Relaxed surfaces of CuInS2 (I-42d)

Miller indices refer to the conventional cell with roughly a = 5.5 Å, c = 11.1 Å. A slab's termination, or an adsorbate's site, needn't be the most stable one. Unless it was free, the lattice is the bulk crystal's, which may come from another functional.

A (110) slab with NH3 added as an adsorbate (Cu4H3In4NS8), relaxed in RPBE with the first 8 atoms held:
20
Lattice="6.9467 0 0 -2.3507 6.5369 0 0 0 20.5513" pbc="T T F"
S 2.195 5.575 5.844
S 0.106 2.483 5.947
In 6.62 0.086 6.508
Cu 2.08 3.46 6.553
Cu 1.335 6.449 7.802
S 3.495 2.304 7.934
In -1.099 3.272 8.018
S -0.992 5.792 8.179
S 2.458 5.787 9.862
In 2.369 3.256 10.022
S 0.011 2.31 10.132
Cu -2.18 6.417 10.187
Cu 5.592 3.54 11.492
In 3.369 0.054 11.77
S 3.603 2.543 12.12
S -1.217 5.673 12.182
H 3.427 6.057 13.311
N 2.449 5.805 13.516
H 2.427 4.78 13.565
H 2.212 6.171 14.44
